Relaxed surfaces of Rh17S15 (Pm-3m)

Miller indices refer to the conventional cell with roughly a = 9.9 Å. A slab's termination, or an adsorbate's site, needn't be the most stable one. Unless it was free, the lattice is the bulk crystal's, which may come from another functional.

A (100) slab (34 Rh and 30 S atoms), relaxed in RPBE with the first 32 atoms held:
64
Lattice="10.0578 0 0 0 10.0578 0 0 0 24.728" pbc="T T F"
S 5.029 2.676 5.868
S 2.676 5.029 5.868
Rh 5.029 5.029 5.894
S 7.382 5.029 5.868
S 5.029 7.382 5.868
Rh 3.617 1.604 7.3
Rh 6.441 1.604 7.3
Rh 1.604 3.617 7.3
Rh 8.454 3.617 7.3
Rh 1.604 6.441 7.3
Rh 8.454 6.441 7.3
Rh 3.617 8.454 7.3
Rh 6.441 8.454 7.3
S 2.387 0 8.477
S 7.671 0 8.477
S 0 2.387 8.477
S 0 7.671 8.477
Rh 0 0 8.723
S 3.341 3.341 8.708
S 6.717 3.341 8.708
Rh 5.029 5.029 8.656
S 3.341 6.717 8.708
S 6.717 6.717 8.708
Rh 3.594 1.438 10.078
Rh 6.463 1.438 10.078
Rh 1.438 3.594 10.078
Rh 8.62 3.594 10.078
Rh 1.438 6.463 10.078
Rh 8.62 6.463 10.078
Rh 3.594 8.62 10.078
Rh 6.463 8.62 10.078
S 0 0 11.03
S 5.029 2.701 11.337
S 2.701 5.029 11.337
Rh 5.029 5.029 11.333
S 7.357 5.029 11.337
S 5.029 7.357 11.337
S 3.311 0 11.954
S 6.747 0 11.954
S 0 3.311 11.954
S 0 6.747 11.954
Rh 1.436 1.436 12.209
Rh 8.622 1.436 12.209
Rh 1.436 8.622 12.209
Rh 8.622 8.622 12.209
Rh 5.029 0 13.639
Rh 5.029 2.639 13.553
Rh 0 5.029 13.639
Rh 2.639 5.029 13.553
Rh 7.418 5.029 13.553
Rh 5.029 7.418 13.553
S 2.749 2.749 13.668
S 7.309 2.749 13.668
S 2.749 7.309 13.668
S 7.309 7.309 13.668
Rh 1.39 1.39 14.927
Rh 8.668 1.39 14.927
Rh 1.39 8.668 14.927
Rh 8.668 8.668 14.927
S 3.271 0 15.302
S 6.787 0 15.302
S 0 3.271 15.302
S 0 6.787 15.302
S 0 0 16.346

A (100) slab (34 Rh and 30 S atoms), relaxed in RPBE with the first 32 atoms held:
64
Lattice="10.0578 0 0 0 10.0578 0 0 0 24.728" pbc="T T F"
S 0 0 5.859
S 3.273 0 6.912
S 6.785 0 6.912
S 0 3.273 6.912
S 0 6.785 6.912
Rh 1.389 1.389 7.283
Rh 8.669 1.389 7.283
Rh 1.389 8.669 7.283
Rh 8.669 8.669 7.283
S 2.749 2.749 8.54
S 7.309 2.749 8.54
S 2.749 7.309 8.54
S 7.309 7.309 8.54
Rh 5.029 0 8.581
Rh 0 5.029 8.581
Rh 5.029 2.641 8.653
Rh 2.641 5.029 8.653
Rh 7.417 5.029 8.653
Rh 5.029 7.417 8.653
Rh 1.438 1.438 9.994
Rh 8.62 1.438 9.994
Rh 1.438 8.62 9.994
Rh 8.62 8.62 9.994
S 3.319 0 10.269
S 6.739 0 10.269
S 0 3.319 10.269
S 0 6.739 10.269
S 5.029 2.72 10.868
S 2.72 5.029 10.868
S 7.338 5.029 10.868
S 5.029 7.338 10.868
Rh 5.029 5.029 10.965
S 0 0 11.203
Rh 3.597 1.426 12.13
Rh 6.461 1.426 12.13
Rh 1.426 3.597 12.13
Rh 8.632 3.597 12.13
Rh 1.426 6.461 12.13
Rh 8.632 6.461 12.13
Rh 3.597 8.632 12.13
Rh 6.461 8.632 12.13
Rh 0 0 13.503
S 3.338 3.338 13.505
S 6.72 3.338 13.505
S 3.338 6.72 13.505
S 6.72 6.72 13.505
Rh 5.029 5.029 13.564
S 2.386 0 13.743
S 7.672 0 13.743
S 0 2.386 13.743
S 0 7.672 13.743
Rh 3.619 1.602 14.912
Rh 6.439 1.602 14.912
Rh 1.602 3.619 14.912
Rh 8.456 3.619 14.912
Rh 1.602 6.439 14.912
Rh 8.456 6.439 14.912
Rh 3.619 8.456 14.912
Rh 6.439 8.456 14.912
S 5.029 2.675 16.348
S 2.675 5.029 16.348
Rh 5.029 5.029 16.325
S 7.383 5.029 16.348
S 5.029 7.383 16.348

A (100) slab with O added as an adsorbate (1 O, 34 Rh and 30 S atoms), relaxed in RPBE with the first 32 atoms held:
65
Lattice="10.0578 0 0 0 10.0578 0 0 0 24.728" pbc="T T F"
S 0 0 5.859
S 3.273 0 6.912
S 6.785 0 6.912
S 0 3.273 6.912
S 0 6.785 6.912
Rh 1.389 1.389 7.283
Rh 8.669 1.389 7.283
Rh 1.389 8.669 7.283
Rh 8.669 8.669 7.283
S 2.749 2.749 8.54
S 7.309 2.749 8.54
S 2.749 7.309 8.54
S 7.309 7.309 8.54
Rh 5.029 0 8.581
Rh 0 5.029 8.581
Rh 5.029 2.641 8.653
Rh 2.641 5.029 8.653
Rh 7.417 5.029 8.653
Rh 5.029 7.417 8.653
Rh 1.438 1.438 9.994
Rh 8.62 1.438 9.994
Rh 1.438 8.62 9.994
Rh 8.62 8.62 9.994
S 3.319 0 10.269
S 6.739 0 10.269
S 0 3.319 10.269
S 0 6.739 10.269
S 5.029 2.72 10.868
S 2.72 5.029 10.868
S 7.338 5.029 10.868
S 5.029 7.338 10.868
Rh 5.029 5.029 10.965
S 0 0 11.192
Rh 3.594 1.424 12.132
Rh 6.464 1.424 12.132
Rh 1.425 3.602 12.148
Rh 8.633 3.602 12.148
Rh 1.425 6.456 12.148
Rh 8.633 6.456 12.148
Rh 3.594 8.634 12.132
Rh 6.464 8.634 12.132
Rh 0 0 13.491
S 3.354 3.328 13.517
S 6.703 3.328 13.517
S 3.354 6.73 13.517
S 6.703 6.73 13.517
Rh 5.029 5.029 13.566
S 0 2.381 13.687
S 0 7.677 13.687
S 2.374 0 13.767
S 7.684 0 13.767
Rh 3.59 1.619 14.937
Rh 6.468 1.619 14.937
Rh 1.614 3.677 14.912
Rh 8.443 3.677 14.912
Rh 1.614 6.381 14.912
Rh 8.443 6.381 14.912
Rh 3.59 8.439 14.937
Rh 6.468 8.439 14.937
O 0 5.029 15.37
S 5.029 2.675 16.344
Rh 5.029 5.029 16.323
S 5.029 7.383 16.344
S 2.719 5.029 16.433
S 7.339 5.029 16.433

A (100) slab with O added as an adsorbate (1 O, 34 Rh and 30 S atoms), relaxed in RPBE with the first 32 atoms held:
65
Lattice="10.0578 0 0 0 10.0578 0 0 0 24.728" pbc="T T F"
S 5.029 2.676 5.868
S 2.676 5.029 5.868
Rh 5.029 5.029 5.894
S 7.382 5.029 5.868
S 5.029 7.382 5.868
Rh 3.617 1.604 7.3
Rh 6.441 1.604 7.3
Rh 1.604 3.617 7.3
Rh 8.454 3.617 7.3
Rh 1.604 6.441 7.3
Rh 8.454 6.441 7.3
Rh 3.617 8.454 7.3
Rh 6.441 8.454 7.3
S 2.387 0 8.477
S 7.671 0 8.477
S 0 2.387 8.477
S 0 7.671 8.477
Rh 0 0 8.723
S 3.341 3.341 8.708
S 6.717 3.341 8.708
Rh 5.029 5.029 8.656
S 3.341 6.717 8.708
S 6.717 6.717 8.708
Rh 3.594 1.438 10.078
Rh 6.463 1.438 10.078
Rh 1.438 3.594 10.078
Rh 8.62 3.594 10.078
Rh 1.438 6.463 10.078
Rh 8.62 6.463 10.078
Rh 3.594 8.62 10.078
Rh 6.463 8.62 10.078
S 0 0 11.03
S 5.029 2.702 11.338
S 2.701 5.029 11.332
Rh 5.029 5.029 11.332
S 7.356 5.029 11.332
S 5.029 7.355 11.337
S 0 3.301 11.951
S 0 6.75 11.956
S 3.311 10.056 11.954
S 6.746 10.056 11.953
Rh 1.437 1.429 12.209
Rh 8.62 1.429 12.208
Rh 1.439 8.622 12.208
Rh 8.618 8.623 12.208
Rh 2.648 5.027 13.545
Rh 7.408 5.027 13.545
Rh 5.029 0.002 13.636
Rh 5.028 2.641 13.552
Rh 5.028 7.418 13.551
S 2.749 2.753 13.665
S 7.307 2.753 13.664
Rh -0.001 5.019 13.66
S 2.751 7.305 13.672
S 7.306 7.305 13.672
Rh 1.383 1.396 14.926
Rh 8.674 1.395 14.925
Rh 1.374 8.656 14.942
Rh 8.682 8.656 14.942
S 3.268 0.009 15.294
S 6.789 0.009 15.294
S -0.001 3.276 15.319
S -0.001 6.784 15.258
S -0.001 0.054 16.338
O 0 6.327 16.689

A (100) slab with OH added as an adsorbate (1 H, 1 O, 34 Rh and 30 S atoms), relaxed in RPBE with the first 32 atoms held:
66
Lattice="10.0578 0 0 0 10.0578 0 0 0 24.728" pbc="T T F"
S 0 0 5.859
S 3.273 0 6.912
S 6.785 0 6.912
S 0 3.273 6.912
S 0 6.785 6.912
Rh 1.389 1.389 7.283
Rh 8.669 1.389 7.283
Rh 1.389 8.669 7.283
Rh 8.669 8.669 7.283
S 2.749 2.749 8.54
S 7.309 2.749 8.54
S 2.749 7.309 8.54
S 7.309 7.309 8.54
Rh 5.029 0 8.581
Rh 0 5.029 8.581
Rh 5.029 2.641 8.653
Rh 2.641 5.029 8.653
Rh 7.417 5.029 8.653
Rh 5.029 7.417 8.653
Rh 1.438 1.438 9.994
Rh 8.62 1.438 9.994
Rh 1.438 8.62 9.994
Rh 8.62 8.62 9.994
S 3.319 0 10.269
S 6.739 0 10.269
S 0 3.319 10.269
S 0 6.739 10.269
S 5.029 2.72 10.868
S 2.72 5.029 10.868
S 7.338 5.029 10.868
S 5.029 7.338 10.868
Rh 5.029 5.029 10.965
S 0 0.011 11.19
Rh 3.6 1.419 12.13
Rh 6.458 1.419 12.13
Rh 1.431 3.596 12.127
Rh 8.627 3.596 12.127
Rh 1.433 6.463 12.132
Rh 8.625 6.463 12.131
Rh 3.584 8.621 12.132
Rh 6.473 8.622 12.132
Rh 0 0.051 13.49
S 3.356 3.34 13.488
S 6.702 3.341 13.488
Rh 5.029 5.033 13.569
S 3.315 6.703 13.572
S 6.743 6.704 13.572
S 0 7.747 13.592
S 2.385 0.016 13.735
S 7.673 0.016 13.736
S 0 2.43 13.748
Rh 3.604 1.625 14.92
Rh 6.454 1.626 14.92
Rh 1.641 3.664 14.883
Rh 8.417 3.665 14.882
Rh 1.488 6.502 14.948
Rh 8.57 6.502 14.948
Rh 3.621 8.477 14.919
Rh 6.437 8.478 14.919
S 5.029 2.709 16.327
Rh 5.029 5.066 16.304
S 2.677 5.026 16.357
S 7.381 5.026 16.357
O 0 6.898 16.424
S 5.029 7.41 16.351
H 0 6.213 17.118

A (100) slab with OH added as an adsorbate (1 H, 1 O, 34 Rh and 30 S atoms), relaxed in RPBE with the first 32 atoms held:
66
Lattice="10.0578 0 0 0 10.0578 0 0 0 24.728" pbc="T T F"
S 5.029 2.676 5.868
S 2.676 5.029 5.868
Rh 5.029 5.029 5.894
S 7.382 5.029 5.868
S 5.029 7.382 5.868
Rh 3.617 1.604 7.3
Rh 6.441 1.604 7.3
Rh 1.604 3.617 7.3
Rh 8.454 3.617 7.3
Rh 1.604 6.441 7.3
Rh 8.454 6.441 7.3
Rh 3.617 8.454 7.3
Rh 6.441 8.454 7.3
S 2.387 0 8.477
S 7.671 0 8.477
S 0 2.387 8.477
S 0 7.671 8.477
Rh 0 0 8.723
S 3.341 3.341 8.708
S 6.717 3.341 8.708
Rh 5.029 5.029 8.656
S 3.341 6.717 8.708
S 6.717 6.717 8.708
Rh 3.594 1.438 10.078
Rh 6.463 1.438 10.078
Rh 1.438 3.594 10.078
Rh 8.62 3.594 10.078
Rh 1.438 6.463 10.078
Rh 8.62 6.463 10.078
Rh 3.594 8.62 10.078
Rh 6.463 8.62 10.078
S 0 0 11.03
S 5.025 2.703 11.341
Rh 5.017 5.029 11.323
S 7.353 5.029 11.343
S 5.026 7.355 11.339
S 2.676 5.03 11.389
S 3.319 0.001 11.95
S 0.017 6.743 11.949
S 6.755 0.001 11.951
S 0.019 3.316 11.95
Rh 1.448 1.435 12.21
Rh 8.631 1.44 12.204
Rh 1.445 8.626 12.206
Rh 8.63 8.62 12.203
Rh 5.038 0.001 13.632
Rh 5.033 2.633 13.558
Rh 0.041 5.027 13.628
Rh 7.463 5.029 13.558
Rh 5.037 7.428 13.556
S 2.755 2.728 13.672
S 7.323 2.753 13.658
Rh 2.697 5.04 13.673
S 2.755 7.331 13.671
S 7.322 7.308 13.658
Rh 1.389 1.381 14.921
Rh 8.672 1.391 14.919
Rh 1.389 8.678 14.923
Rh 8.669 8.672 14.921
S 3.276 0.002 15.298
S 6.79 0.003 15.296
S 0.012 3.261 15.295
S 0.005 6.796 15.301
O 3.139 4.956 15.629
H 2.952 5.812 16.054
S 0.002 10.053 16.349

A (100) slab (68 Rh and 60 S atoms), relaxed in r2SCAN with the first 74 atoms held:
128
Lattice="9.9444 0 0 0 9.9444 0 0 0 34.5616" pbc="T T F"
S 3.283 0 11.475
S 6.661 0 11.475
S 0 3.283 11.475
S 0 6.661 11.475
S 4.972 2.689 12.069
S 2.689 4.972 12.069
S 7.255 4.972 12.069
S 4.972 7.255 12.069
Rh 4.972 4.972 12.17
S 0 0 12.401
Rh 3.553 1.424 13.334
Rh 6.391 1.424 13.334
Rh 1.424 3.553 13.334
Rh 8.52 3.553 13.334
Rh 1.424 6.391 13.334
Rh 8.52 6.391 13.334
Rh 3.553 8.52 13.334
Rh 6.391 8.52 13.334
Rh 0 0 14.758
S 2.356 0 14.758
S 7.588 0 14.758
S 0 2.356 14.758
S 3.283 3.283 14.758
S 6.661 3.283 14.758
Rh 4.972 4.972 14.758
S 3.283 6.661 14.758
S 6.661 6.661 14.758
S 0 7.588 14.758
Rh 3.553 1.424 16.182
Rh 6.391 1.424 16.182
Rh 1.424 3.553 16.182
Rh 8.52 3.553 16.182
Rh 1.424 6.391 16.182
Rh 8.52 6.391 16.182
Rh 3.553 8.52 16.182
Rh 6.391 8.52 16.182
S 0 0 17.114
Rh 4.972 4.972 17.346
S 4.972 2.689 17.447
S 2.689 4.972 17.447
S 7.255 4.972 17.447
S 4.972 7.255 17.447
S 3.283 0 18.041
S 6.661 0 18.041
S 0 3.283 18.041
S 0 6.661 18.041
Rh 1.424 1.424 18.311
Rh 8.52 1.424 18.311
Rh 1.424 8.52 18.311
Rh 8.52 8.52 18.311
Rh 4.972 0 19.73
Rh 4.972 2.588 19.73
S 2.689 2.689 19.73
S 7.255 2.689 19.73
Rh 0 4.972 19.73
Rh 2.588 4.972 19.73
Rh 7.357 4.972 19.73
S 2.689 7.255 19.73
S 7.255 7.255 19.73
Rh 4.972 7.357 19.73
Rh 1.424 1.424 21.149
Rh 8.52 1.424 21.149
Rh 1.424 8.52 21.149
Rh 8.52 8.52 21.149
S 3.283 0 21.419
S 6.661 0 21.419
S 0 3.283 21.419
S 0 6.661 21.419
S 4.972 2.689 22.013
S 2.689 4.972 22.013
S 7.255 4.972 22.013
S 4.972 7.255 22.013
Rh 4.972 4.972 22.114
S 0 0 22.346
S 0 0 7.129
S 3.235 0 8.167
S 6.709 0 8.167
S 0 3.235 8.167
S 0 6.709 8.167
Rh 1.368 1.368 8.549
Rh 8.576 1.368 8.549
Rh 1.368 8.576 8.549
Rh 8.576 8.576 8.549
Rh 4.972 0 9.821
S 2.715 2.715 9.787
S 7.23 2.715 9.787
Rh 0 4.972 9.821
S 2.715 7.23 9.787
S 7.23 7.23 9.787
Rh 4.972 2.597 9.875
Rh 2.597 4.972 9.875
Rh 7.348 4.972 9.875
Rh 4.972 7.348 9.875
Rh 1.426 1.426 11.226
Rh 8.518 1.426 11.226
Rh 1.426 8.518 11.226
Rh 8.518 8.518 11.226
Rh 3.561 1.405 23.27
Rh 6.384 1.405 23.27
Rh 1.405 3.561 23.27
Rh 8.539 3.561 23.27
Rh 1.405 6.384 23.27
Rh 8.539 6.384 23.27
Rh 3.561 8.539 23.27
Rh 6.384 8.539 23.27
Rh 0 0 24.628
S 3.298 3.298 24.613
S 6.647 3.298 24.613
S 3.298 6.647 24.613
S 6.647 6.647 24.613
Rh 4.972 4.972 24.667
S 2.349 0 24.856
S 7.595 0 24.856
S 0 2.349 24.856
S 0 7.595 24.856
Rh 3.574 1.584 26.01
Rh 6.371 1.584 26.01
Rh 1.584 3.574 26.01
Rh 8.36 3.574 26.01
Rh 1.584 6.371 26.01
Rh 8.36 6.371 26.01
Rh 3.574 8.36 26.01
Rh 6.371 8.36 26.01
S 4.972 2.651 27.419
S 2.651 4.972 27.419
Rh 4.972 4.972 27.399
S 7.293 4.972 27.419
S 4.972 7.293 27.419

A (100) slab (68 Rh and 60 S atoms), relaxed in r2SCAN with the first 64 atoms held:
128
Lattice="9.9444 0 0 0 9.9444 0 0 0 32.81" pbc="T T F"
Rh 3.553 1.424 12.148
Rh 6.391 1.424 12.148
Rh 1.424 3.553 12.148
Rh 8.52 3.553 12.148
Rh 1.424 6.391 12.148
Rh 8.52 6.391 12.148
Rh 3.553 8.52 12.148
Rh 6.391 8.52 12.148
S 0 0 13.08
Rh 4.972 4.972 13.311
S 4.972 2.689 13.413
S 2.689 4.972 13.413
S 7.255 4.972 13.413
S 4.972 7.255 13.413
S 3.283 0 14.007
S 6.661 0 14.007
S 0 3.283 14.007
S 0 6.661 14.007
Rh 1.424 1.424 14.277
Rh 8.52 1.424 14.277
Rh 1.424 8.52 14.277
Rh 8.52 8.52 14.277
Rh 4.972 0 15.696
Rh 4.972 2.588 15.696
S 2.689 2.689 15.696
S 7.255 2.689 15.696
Rh 0 4.972 15.696
Rh 2.588 4.972 15.696
Rh 7.357 4.972 15.696
S 2.689 7.255 15.696
S 7.255 7.255 15.696
Rh 4.972 7.357 15.696
Rh 1.424 1.424 17.114
Rh 8.52 1.424 17.114
Rh 1.424 8.52 17.114
Rh 8.52 8.52 17.114
S 3.283 0 17.385
S 6.661 0 17.385
S 0 3.283 17.385
S 0 6.661 17.385
S 4.972 2.689 17.979
S 2.689 4.972 17.979
S 7.255 4.972 17.979
S 4.972 7.255 17.979
Rh 4.972 4.972 18.08
S 0 0 18.311
Rh 3.553 1.424 19.244
Rh 6.391 1.424 19.244
Rh 1.424 3.553 19.244
Rh 8.52 3.553 19.244
Rh 1.424 6.391 19.244
Rh 8.52 6.391 19.244
Rh 3.553 8.52 19.244
Rh 6.391 8.52 19.244
Rh 0 0 20.668
S 2.356 0 20.668
S 7.588 0 20.668
S 0 2.356 20.668
S 3.283 3.283 20.668
S 6.661 3.283 20.668
Rh 4.972 4.972 20.668
S 3.283 6.661 20.668
S 6.661 6.661 20.668
S 0 7.588 20.668
S 3.223 0 7.424
S 6.722 0 7.424
S 0 3.223 7.424
S 0 6.722 7.424
Rh 1.377 1.377 7.538
Rh 8.567 1.377 7.538
Rh 1.377 8.567 7.538
Rh 8.567 8.567 7.538
S 4.972 2.677 7.961
S 2.677 4.972 7.961
S 7.268 4.972 7.961
S 4.972 7.268 7.961
Rh 4.972 4.972 8.156
S 0 0 8.479
Rh 3.602 1.443 9.334
Rh 6.342 1.443 9.334
Rh 1.443 3.602 9.334
Rh 8.501 3.602 9.334
Rh 1.443 6.342 9.334
Rh 8.501 6.342 9.334
Rh 3.602 8.501 9.334
Rh 6.342 8.501 9.334
S 2.358 0 10.728
S 7.586 0 10.728
S 0 2.358 10.728
S 3.297 3.297 10.7
S 6.647 3.297 10.7
Rh 4.972 4.972 10.725
S 3.297 6.647 10.7
S 6.647 6.647 10.7
S 0 7.586 10.728
Rh 0 0 10.776
Rh 3.554 1.423 22.085
Rh 6.391 1.423 22.085
Rh 1.423 3.554 22.085
Rh 8.521 3.554 22.085
Rh 1.423 6.391 22.085
Rh 8.521 6.391 22.085
Rh 3.554 8.521 22.085
Rh 6.391 8.521 22.085
S 0 0 23.049
S 4.972 2.693 23.35
S 2.693 4.972 23.35
Rh 4.972 4.972 23.307
S 7.252 4.972 23.35
S 4.972 7.252 23.35
S 3.228 0 23.928
S 6.717 0 23.928
S 0 3.228 23.928
S 0 6.717 23.928
Rh 1.441 1.441 24.256
Rh 8.503 1.441 24.256
Rh 1.441 8.503 24.256
Rh 8.503 8.503 24.256
Rh 4.972 0 25.295
Rh 0 4.972 25.295
Rh 4.972 2.573 25.514
Rh 2.573 4.972 25.514
Rh 7.371 4.972 25.514
Rh 4.972 7.371 25.514
S 2.691 2.691 25.773
S 7.253 2.691 25.773
S 2.691 7.253 25.773
S 7.253 7.253 25.773

A (110) slab (68 Rh and 60 S atoms), relaxed in r2SCAN with the first 45 atoms held:
128
Lattice="9.9444 0 0 0 14.0636 0 0 0 28.0753" pbc="T T F"
Rh 0 0 12.188
Rh 2.588 0 12.188
Rh 7.357 0 12.188
S 0 2.389 12.188
S 4.972 3.229 12.188
Rh 3.553 5.018 12.188
Rh 6.391 5.018 12.188
Rh 0 7.032 12.188
S 2.356 7.032 12.188
S 7.588 7.032 12.188
Rh 3.553 9.046 12.188
Rh 6.391 9.046 12.188
S 4.972 10.835 12.188
S 0 11.675 12.188
Rh 1.424 3.512 13.693
Rh 8.52 3.512 13.693
Rh 1.424 10.551 13.693
Rh 8.52 10.551 13.693
S 2.689 1.614 13.802
S 7.255 1.614 13.802
S 2.689 12.449 13.802
S 7.255 12.449 13.802
Rh 4.972 1.686 13.874
S 0 5.365 13.854
S 0 8.698 13.854
Rh 4.972 12.378 13.874
Rh 3.553 7.032 14.202
Rh 6.391 7.032 14.202
S 3.283 4.71 14.509
S 6.661 4.71 14.509
S 3.283 9.353 14.509
S 6.661 9.353 14.509
S 0 0 14.576
S 4.972 0 15.416
Rh 1.424 1.506 15.7
Rh 8.52 1.506 15.7
Rh 4.972 3.516 15.703
Rh 1.424 5.526 15.707
Rh 8.52 5.526 15.707
Rh 1.424 8.537 15.707
Rh 8.52 8.537 15.707
Rh 4.972 10.548 15.703
Rh 1.424 12.558 15.7
Rh 8.52 12.558 15.7
S 4.972 7.032 15.991
Rh 3.532 0 7.436
Rh 6.412 0 7.436
S 3.341 2.325 7.445
S 6.604 2.325 7.445
S 3.341 11.738 7.445
S 6.604 11.738 7.445
S 0 7.032 7.616
S 4.972 7.032 8.327
Rh 4.972 3.47 8.64
Rh 4.972 10.593 8.64
Rh 1.678 1.306 8.701
Rh 8.267 1.306 8.701
Rh 1.678 12.757 8.701
Rh 8.267 12.757 8.701
Rh 1.388 5.652 8.89
Rh 8.557 5.652 8.89
Rh 1.388 8.412 8.89
Rh 8.557 8.412 8.89
S 4.972 0 9.041
S 0 0 9.765
S 3.281 4.691 9.829
S 6.663 4.691 9.829
S 3.281 9.372 9.829
S 6.663 9.372 9.829
Rh 3.587 7.032 10.145
Rh 6.357 7.032 10.145
Rh 4.972 1.701 10.494
Rh 4.972 12.363 10.494
S 2.694 1.625 10.607
S 7.251 1.625 10.607
S 0 5.325 10.567
S 0 8.738 10.567
S 2.694 12.439 10.607
S 7.251 12.439 10.607
Rh 1.425 3.514 10.682
Rh 8.519 3.514 10.682
Rh 1.425 10.55 10.682
Rh 8.519 10.55 10.682
S 0 7.032 16.801
S 3.291 2.299 16.876
S 6.653 2.299 16.876
S 3.291 11.765 16.876
S 6.653 11.765 16.876
Rh 3.545 0 17.198
Rh 6.399 0 17.198
S 0 1.653 17.553
S 2.676 5.426 17.621
Rh 4.972 5.403 17.606
S 7.268 5.426 17.621
S 2.676 8.638 17.621
S 7.268 8.638 17.621
Rh 4.972 8.661 17.606
S 0 12.411 17.553
Rh 1.407 3.527 17.674
Rh 8.537 3.527 17.674
Rh 1.407 10.536 17.674
Rh 8.537 10.536 17.674
Rh 3.448 2.079 19.109
Rh 6.497 2.079 19.109
Rh 0 7.032 19.081
Rh 3.448 11.985 19.109
Rh 6.497 11.985 19.109
Rh 0 0 19.193
S 4.972 3.678 19.199
S 0 4.701 19.175
S 0 9.362 19.175
S 4.972 10.385 19.199
Rh 2.752 7.032 19.272
Rh 7.193 7.032 19.272
S 2.398 0 19.373
S 7.547 0 19.373
Rh 1.464 3.531 20.43
Rh 8.48 3.531 20.43
Rh 4.972 5.614 20.369
Rh 4.972 8.449 20.369
Rh 1.464 10.533 20.43
Rh 8.48 10.533 20.43
S 0 1.768 20.829
S 0 12.296 20.829
S 2.78 5.32 20.883
S 7.164 5.32 20.883
S 2.78 8.744 20.883
S 7.164 8.744 20.883

A (111) slab (68 Rh and 60 S atoms), relaxed in r2SCAN with the first 46 atoms held:
128
Lattice="14.0636 0 0 7.0318 12.1794 0 0 0 25.9565" pbc="T T F"
S 12.449 5.323 11.535
S 15.678 5.323 11.535
S 10.835 8.12 11.535
S 17.292 8.12 11.535
S 12.449 10.916 11.535
S 15.678 10.916 11.535
Rh 5.526 3.191 12.36
Rh 8.537 3.191 12.36
Rh 12.558 3.195 12.354
Rh 15.569 3.195 12.354
Rh 7.032 5.798 12.36
Rh 9.046 9.278 12.354
Rh 19.081 9.278 12.354
Rh 10.551 11.886 12.354
Rh 17.576 11.886 12.354
S 7.032 1.379 12.455
S 4.71 5.4 12.455
S 9.353 5.4 12.455
Rh 12.378 7.146 12.911
Rh 15.749 7.146 12.911
Rh 14.064 10.066 12.911
S 1.666 0.962 13.045
S 12.397 0.962 13.045
S 7.032 10.255 13.045
Rh 3.52 2.032 13.999
Rh 10.544 2.032 13.999
Rh 7.032 8.115 13.999
S 14.064 6.256 14.171
S 12.449 9.052 14.171
S 15.678 9.052 14.171
Rh 0 0 14.406
S 4.643 0 14.406
Rh 7.032 0 14.406
S 9.42 0 14.406
S 2.322 4.021 14.406
S 11.742 4.021 14.406
Rh 3.516 6.09 14.406
Rh 10.548 6.09 14.406
S 4.71 8.158 14.406
S 9.353 8.158 14.406
S 5.417 3.128 14.64
S 8.646 3.128 14.64
S 7.032 5.924 14.64
Rh 14.064 4.064 14.813
Rh 10.551 10.147 14.813
Rh 17.576 10.147 14.813
Rh 14.064 1.772 7.303
Rh 8.566 11.294 7.303
Rh 19.561 11.294 7.303
S 1.676 0.968 8.366
S 12.387 0.968 8.366
S 7.032 10.244 8.366
Rh 10.578 6.107 8.626
Rh 17.549 6.107 8.626
Rh 14.064 12.144 8.626
S 4.681 0.028 8.666
S 9.382 0.028 8.666
S 2.364 4.04 8.666
S 11.699 4.04 8.666
S 4.715 8.112 8.666
S 9.348 8.112 8.666
Rh 14.064 3.929 8.833
S 12.478 7.204 8.796
S 15.649 7.204 8.796
S 14.064 9.951 8.796
Rh 10.434 10.215 8.833
Rh 17.693 10.215 8.833
Rh 7.032 4.06 8.966
Rh 3.56 2.055 9.106
Rh 10.504 2.055 9.106
Rh 7.032 8.069 9.106
S 5.357 3.093 10.006
S 8.707 3.093 10.006
S 7.032 5.994 10.006
Rh 14.064 6.189 10.134
Rh 12.391 9.085 10.134
Rh 15.736 9.085 10.134
Rh 1.531 0.884 10.666
Rh 5.509 0.862 10.744
Rh 8.554 0.862 10.744
Rh 12.532 0.884 10.666
S 14.064 2.652 10.65
Rh 3.501 4.34 10.744
Rh 10.562 4.34 10.744
Rh 5.024 6.977 10.744
Rh 9.039 6.977 10.744
Rh 7.032 10.411 10.666
S 9.328 10.853 10.65
S 18.799 10.853 10.65
S 14.064 1.928 15.713
S 8.701 11.216 15.713
S 19.426 11.216 15.713
Rh 7.032 2.134 15.959
Rh 5.364 5.022 15.959
Rh 8.699 5.022 15.959
S 11.685 6.746 16.289
S 16.442 6.746 16.289
S 14.064 10.866 16.289
Rh 3.486 0.289 16.437
Rh 10.577 0.289 16.437
Rh 1.993 2.875 16.437
Rh 12.07 2.875 16.437
Rh 14.064 6.542 16.426
Rh 12.698 8.908 16.426
Rh 15.429 8.908 16.426
Rh 5.539 9.016 16.437
Rh 8.525 9.016 16.437
S 5.437 1.226 17.398
S 8.627 1.226 17.398
S 3.78 4.095 17.398
S 10.283 4.095 17.398
S 5.375 6.858 17.398
S 8.688 6.858 17.398
Rh 12.158 5.262 17.794
Rh 15.969 5.262 17.794
Rh 10.636 7.898 17.794
Rh 17.491 7.898 17.794
Rh 12.542 11.199 17.794
Rh 15.585 11.199 17.794
Rh 14.064 1.519 17.877
Rh 8.347 11.42 17.877
Rh 19.78 11.42 17.877
S 2.309 1.333 18.209
S 11.755 1.333 18.209
S 7.032 9.513 18.209
S 14.064 6.175 18.756
S 12.379 9.092 18.756
S 15.748 9.092 18.756
